Relaxed structures from a DFT study of a vacancy of Al next to a vacancy of O in Al2O3 (C2/m); on the Al site with 4 O at a mean 1.77 Å and the O site with 3 Al at a mean 1.83 Å

They can include metastable forms, forms that only their symmetry keeps from distorting, and reference structures, such as a clean host or a free molecule. Many lattices were held, and may come from another functional. Learned potentials proposed many of the starting structures, and made any amorphous part.

A supercell with the defect (75 Al and 113 O atoms, charge +2, net moment 3 μB), relaxed in HSE06:
188
Lattice="1.3533 11.64 -5.4554 -10.4556 5.82 -5.4297 3.1978 7.275 10.8979" pbc="T T T"
Al -8.433 17.463 -9.28
O -8.072 11.642 -7.566
O -8.061 14.553 -7.568
O -8.044 17.48 -7.571
Al -5.219 13.09 -7.049
Al -5.227 16.003 -7.048
O -4.26 11.63 -6.791
O -4.282 14.548 -6.754
Al -2.461 14.507 -6.5
Al -8.347 10.184 -6.426
Al -8.348 13.101 -6.432
Al -8.345 16.022 -6.436
O -6.515 10.189 -5.795
O -0.617 11.615 -5.843
O -6.516 13.089 -5.811
O -6.522 16.001 -5.807
O -6.508 18.915 -5.806
O -8.511 8.747 -5.056
O -2.599 10.19 -5.055
O -8.518 11.64 -5.069
O -2.584 13.107 -5.08
O -8.516 14.536 -5.064
O -2.536 16.045 -5.016
Al -0.757 10.178 -4.464
Al -6.658 5.813 -4.433
Al -6.665 8.727 -4.43
Al -6.669 11.642 -4.435
Al -0.755 13.051 -4.444
Al -6.672 14.554 -4.439
Al -6.669 17.463 -4.442
Al -6.649 20.36 -4.436
O -4.812 8.72 -4.109
O 1.079 10.192 -4.14
O -4.82 11.648 -4.139
O 1.075 13.1 -4.149
O -4.817 14.559 -4.126
O -4.814 17.464 -4.12
Al -3.882 7.262 -3.802
Al -3.897 10.19 -3.827
Al -3.894 13.101 -3.83
Al -3.892 16.008 -3.814
O -6.961 4.353 -3.299
O -6.968 7.272 -3.299
O -1.067 8.726 -3.343
O -6.956 10.186 -3.297
O -1.068 11.639 -3.319
O -6.963 13.097 -3.306
O -1.039 14.591 -3.34
O -6.975 16.008 -3.309
O -6.972 18.912 -3.3
O -6.988 21.819 -3.31
O -3.476 4.365 -2.091
O -3.47 7.268 -2.082
O -3.485 10.209 -2.127
O -3.467 13.108 -2.132
O -3.432 16.019 -2.125
O -3.434 18.913 -2.12
Al -0.628 8.763 -1.661
Al -0.668 5.821 -1.608
Al -6.574 7.271 -1.592
Al -6.537 10.191 -1.595
Al -0.661 11.675 -1.609
Al -6.537 13.1 -1.604
Al -0.721 14.605 -1.606
Al -6.558 16.019 -1.604
Al -6.559 18.904 -1.595
Al -6.56 21.817 -1.612
O 0.238 4.358 -1.284
O -5.636 5.815 -1.287
O 0.238 7.284 -1.29
O -5.62 8.72 -1.3
O 0.274 10.216 -1.332
O -5.607 11.646 -1.313
O 0.246 13.151 -1.341
O -5.619 14.563 -1.324
O -5.603 17.462 -1.318
O -5.63 20.365 -1.318
O 0.274 16.017 -1.124
Al -3.82 5.818 -0.954
Al -3.803 8.777 -1.021
Al -3.779 11.667 -0.982
Al 2.099 13.108 -0.996
Al -3.797 14.555 -0.99
Al -3.727 17.465 -0.993
Al -3.8 20.383 -0.992
O -1.956 2.85 -0.433
O -1.947 8.786 -0.427
O -7.83 10.187 -0.354
O -1.952 11.659 -0.355
O -7.83 13.095 -0.361
O -1.997 14.555 -0.361
O -1.931 5.819 -0.243
O -1.917 17.462 -0.218
Al 0.005 17.46 -0.003
O -3.883 7.233 0.448
O -3.932 10.178 0.385
O 1.95 11.649 0.356
O -3.947 13.097 0.382
O 1.998 14.55 0.357
O -3.978 16.011 0.377
O -3.982 18.917 0.379
O -3.947 21.828 0.378
Al -2.058 4.179 0.796
Al -2.055 7.468 0.803
Al -2.111 10.251 1.013
Al -8.085 11.636 1.026
Al -2.099 13.126 1.005
Al -2.219 16.018 1.01
Al -2.222 18.913 1.006
O -0.283 16.005 1.102
O -0.287 18.916 1.093
O -6.164 8.727 1.337
O -0.276 10.196 1.312
O -6.199 11.64 1.336
O -0.249 13.143 1.321
O -6.181 14.544 1.335
O -6.204 17.46 1.341
O -6.192 20.379 1.332
O -0.343 4.38 1.376
O -0.341 7.264 1.376
Al 0.654 2.913 1.613
Al 0.646 5.823 1.587
Al -5.24 7.278 1.646
Al 0.651 8.74 1.609
Al -5.25 10.197 1.621
Al 0.657 11.664 1.604
Al -5.249 13.085 1.624
Al 0.726 14.595 1.602
Al -5.269 16.007 1.624
Al -5.277 18.915 1.624
Al -5.242 21.831 1.615
O -2.386 8.699 2.119
O -2.405 11.666 2.147
O -2.406 14.578 2.146
O -2.409 20.356 2.142
O -2.431 17.465 2.181
O 1.053 2.931 3.312
O 1.072 5.819 3.265
O 1.047 8.71 3.307
O -4.824 10.187 3.324
O 1.043 11.63 3.315
O -4.825 13.093 3.329
O 1.038 14.562 3.319
O -4.862 16.011 3.333
O 1.038 20.325 3.301
O 1.04 17.445 3.358
Al -2.075 8.688 3.85
Al -2.012 11.625 3.858
Al -2.012 14.547 3.854
Al -2.022 17.458 3.871
O -1.109 10.141 4.125
O -6.98 11.631 4.141
O -1.089 13.09 4.148
O -6.977 14.531 4.14
O -1.062 16.014 4.113
O -1.082 7.267 4.328
Al 0.862 4.371 4.447
Al 0.861 7.267 4.44
Al 0.746 10.173 4.449
Al 0.749 13.08 4.444
Al -5.136 11.639 4.468
Al -5.135 14.541 4.467
Al 0.744 15.957 4.512
Al 0.744 18.931 4.505
O 2.578 16.025 5.048
O -3.349 8.736 5.095
O 2.595 10.189 5.06
O -3.302 11.636 5.107
O 2.585 13.098 5.075
O -3.308 14.565 5.098
O 0.563 5.822 5.661
O 0.644 8.727 5.8
O 0.597 11.632 5.817
O -5.291 13.099 5.833
O 0.602 14.545 5.832
Al 2.452 8.724 6.426
Al 2.423 11.633 6.424
Al 2.435 14.534 6.44
Al -3.451 10.179 6.455
O -1.594 10.143 6.795
O -1.615 13.082 6.807
Al -0.63 8.678 7.038
Al -0.684 11.619 7.08
O 2.109 7.273 7.573
O 2.122 10.177 7.56
O 2.114 13.089 7.591
Al 2.571 10.158 9.236
Al 2.545 7.261 9.27

A supercell with the defect (75 Al and 113 O atoms, charge +2, net moment 1 μB), relaxed in HSE06:
188
Lattice="1.3533 11.64 -5.4554 -10.4556 5.82 -5.4297 3.1978 7.275 10.8979" pbc="T T T"
Al -8.432 17.463 -9.28
O -8.07 11.642 -7.566
O -8.059 14.553 -7.568
O -8.043 17.481 -7.571
Al -5.218 13.089 -7.049
Al -5.225 16.003 -7.047
O -4.258 11.63 -6.792
O -4.281 14.548 -6.754
Al -2.46 14.507 -6.5
Al -8.346 10.185 -6.426
Al -8.347 13.101 -6.431
Al -8.344 16.022 -6.436
O -6.514 10.189 -5.794
O -0.616 11.615 -5.843
O -6.515 13.089 -5.811
O -6.521 16.001 -5.807
O -6.508 18.915 -5.806
O -8.51 8.746 -5.056
O -2.598 10.19 -5.055
O -8.517 11.64 -5.069
O -2.583 13.107 -5.08
O -8.515 14.536 -5.064
O -2.535 16.046 -5.015
Al -0.757 10.178 -4.464
Al -6.657 5.813 -4.433
Al -6.664 8.727 -4.429
Al -6.669 11.642 -4.435
Al -0.754 13.052 -4.444
Al -6.671 14.555 -4.439
Al -6.668 17.464 -4.441
Al -6.648 20.361 -4.437
O -4.811 8.72 -4.109
O 1.08 10.192 -4.139
O -4.819 11.648 -4.14
O 1.075 13.1 -4.148
O -4.816 14.56 -4.126
O -4.814 17.464 -4.12
Al -3.882 7.263 -3.802
Al -3.897 10.191 -3.827
Al -3.893 13.102 -3.83
Al -3.891 16.009 -3.814
O -6.96 4.353 -3.299
O -6.967 7.272 -3.298
O -1.067 8.726 -3.342
O -6.955 10.186 -3.296
O -1.068 11.639 -3.319
O -6.963 13.097 -3.306
O -1.038 14.591 -3.34
O -6.974 16.009 -3.309
O -6.972 18.912 -3.3
O -6.988 21.82 -3.311
O -3.475 4.365 -2.091
O -3.47 7.268 -2.082
O -3.484 10.209 -2.127
O -3.466 13.109 -2.132
O -3.431 16.019 -2.125
O -3.432 18.913 -2.119
Al -0.627 8.763 -1.661
Al -0.666 5.821 -1.608
Al -6.574 7.272 -1.592
Al -6.537 10.192 -1.594
Al -0.66 11.675 -1.609
Al -6.537 13.1 -1.604
Al -0.721 14.604 -1.606
Al -6.557 16.019 -1.604
Al -6.559 18.904 -1.595
Al -6.56 21.818 -1.612
O 0.239 4.359 -1.285
O -5.635 5.815 -1.287
O 0.24 7.284 -1.292
O -5.619 8.721 -1.3
O 0.275 10.216 -1.332
O -5.607 11.647 -1.313
O 0.247 13.151 -1.341
O -5.618 14.563 -1.324
O -5.602 17.463 -1.319
O -5.629 20.365 -1.318
O 0.274 16.017 -1.122
Al -3.82 5.818 -0.953
Al -3.802 8.777 -1.02
Al -3.778 11.667 -0.983
Al 2.1 13.109 -0.997
Al -3.798 14.556 -0.989
Al -3.726 17.465 -0.992
Al -3.799 20.382 -0.992
O -1.954 2.85 -0.433
O -1.946 8.786 -0.427
O -7.829 10.186 -0.354
O -1.951 11.66 -0.355
O -7.83 13.095 -0.361
O -1.996 14.555 -0.36
O -1.93 5.819 -0.242
O -1.916 17.463 -0.218
Al 0.006 17.461 -0.003
O -3.883 7.234 0.448
O -3.931 10.179 0.385
O 1.95 11.649 0.356
O -3.946 13.097 0.382
O 1.999 14.55 0.356
O -3.978 16.011 0.376
O -3.981 18.917 0.379
O -3.946 21.827 0.378
Al -2.057 4.179 0.796
Al -2.054 7.468 0.804
Al -2.11 10.251 1.013
Al -8.085 11.636 1.025
Al -2.099 13.126 1.005
Al -2.218 16.018 1.01
Al -2.22 18.914 1.006
O -0.28 16.006 1.102
O -0.286 18.918 1.093
O -6.163 8.727 1.338
O -0.276 10.196 1.312
O -6.198 11.639 1.337
O -0.248 13.143 1.321
O -6.18 14.543 1.337
O -6.203 17.46 1.341
O -6.192 20.379 1.333
O -0.343 4.38 1.377
O -0.34 7.265 1.376
Al 0.655 2.913 1.613
Al 0.647 5.823 1.587
Al -5.239 7.279 1.646
Al 0.652 8.74 1.608
Al -5.25 10.197 1.622
Al 0.658 11.664 1.605
Al -5.248 13.085 1.625
Al 0.728 14.593 1.603
Al -5.268 16.007 1.625
Al -5.276 18.915 1.624
Al -5.241 21.831 1.615
O -2.384 8.699 2.119
O -2.405 11.667 2.147
O -2.406 14.579 2.146
O -2.408 20.356 2.143
O -2.43 17.465 2.181
O 1.054 2.931 3.312
O 1.072 5.819 3.265
O 1.048 8.711 3.307
O -4.822 10.187 3.324
O 1.044 11.631 3.315
O -4.824 13.093 3.33
O 1.038 14.563 3.32
O -4.861 16.011 3.334
O 1.038 20.325 3.301
O 1.04 17.445 3.357
Al -2.075 8.69 3.851
Al -2.012 11.626 3.858
Al -2.012 14.548 3.855
Al -2.022 17.458 3.872
O -1.109 10.142 4.125
O -6.98 11.63 4.14
O -1.089 13.091 4.147
O -6.976 14.531 4.139
O -1.062 16.014 4.114
O -1.082 7.269 4.329
Al 0.861 4.372 4.446
Al 0.862 7.268 4.439
Al 0.747 10.173 4.449
Al 0.749 13.08 4.445
Al -5.135 11.639 4.469
Al -5.134 14.541 4.467
Al 0.744 15.957 4.513
Al 0.745 18.931 4.505
O 2.579 16.024 5.048
O -3.349 8.737 5.096
O 2.596 10.19 5.06
O -3.302 11.636 5.107
O 2.586 13.098 5.075
O -3.307 14.565 5.098
O 0.563 5.823 5.661
O 0.646 8.728 5.8
O 0.597 11.632 5.817
O -5.29 13.099 5.833
O 0.602 14.545 5.832
Al 2.453 8.724 6.426
Al 2.424 11.633 6.424
Al 2.435 14.534 6.44
Al -3.45 10.179 6.454
O -1.593 10.144 6.796
O -1.615 13.082 6.808
Al -0.629 8.678 7.038
Al -0.683 11.619 7.08
O 2.109 7.273 7.573
O 2.122 10.177 7.56
O 2.114 13.089 7.591
Al 2.573 10.158 9.236
Al 2.546 7.261 9.27
